Relaxed crystal structures

K2PtO2 (I4/mmm), relaxed in r2SCAN+rVV10:
{"group": "I4/mmm", "cell": {"a": 3.961, "c": 12.966}, "sites": [["K", "4e", 0, 0, 0.349], ["Pt", "2a", 0, 0, 0], ["O", "4e", 0, 0, 0.1422]]}

Fr2HgO2 (I4/mmm), relaxed in r2SCAN+rVV10:
{"group": "I4/mmm", "cell": {"a": 4.473, "c": 14.54}, "sites": [["Fr", "4e", 0, 0, 0.3381], ["Hg", "2a", 0, 0, 0], ["O", "4e", 0, 0, 0.135]]}

Cs2PdO2 (I4/mmm), relaxed in r2SCAN+rVV10:
{"group": "I4/mmm", "cell": {"a": 4.365, "c": 13.97}, "sites": [["Cs", "4e", 0, 0, 0.3505], ["Pd", "2a", 0, 0, 0], ["O", "4e", 0, 0, 0.1324]]}

Fr2ZnO2 (I4/mmm), relaxed in r2SCAN+rVV10:
{"group": "I4/mmm", "cell": {"a": 4.454, "c": 13.898}, "sites": [["Fr", "4e", 0, 0, 0.3411], ["Zn", "2a", 0, 0, 0], ["O", "4e", 0, 0, 0.1251]]}
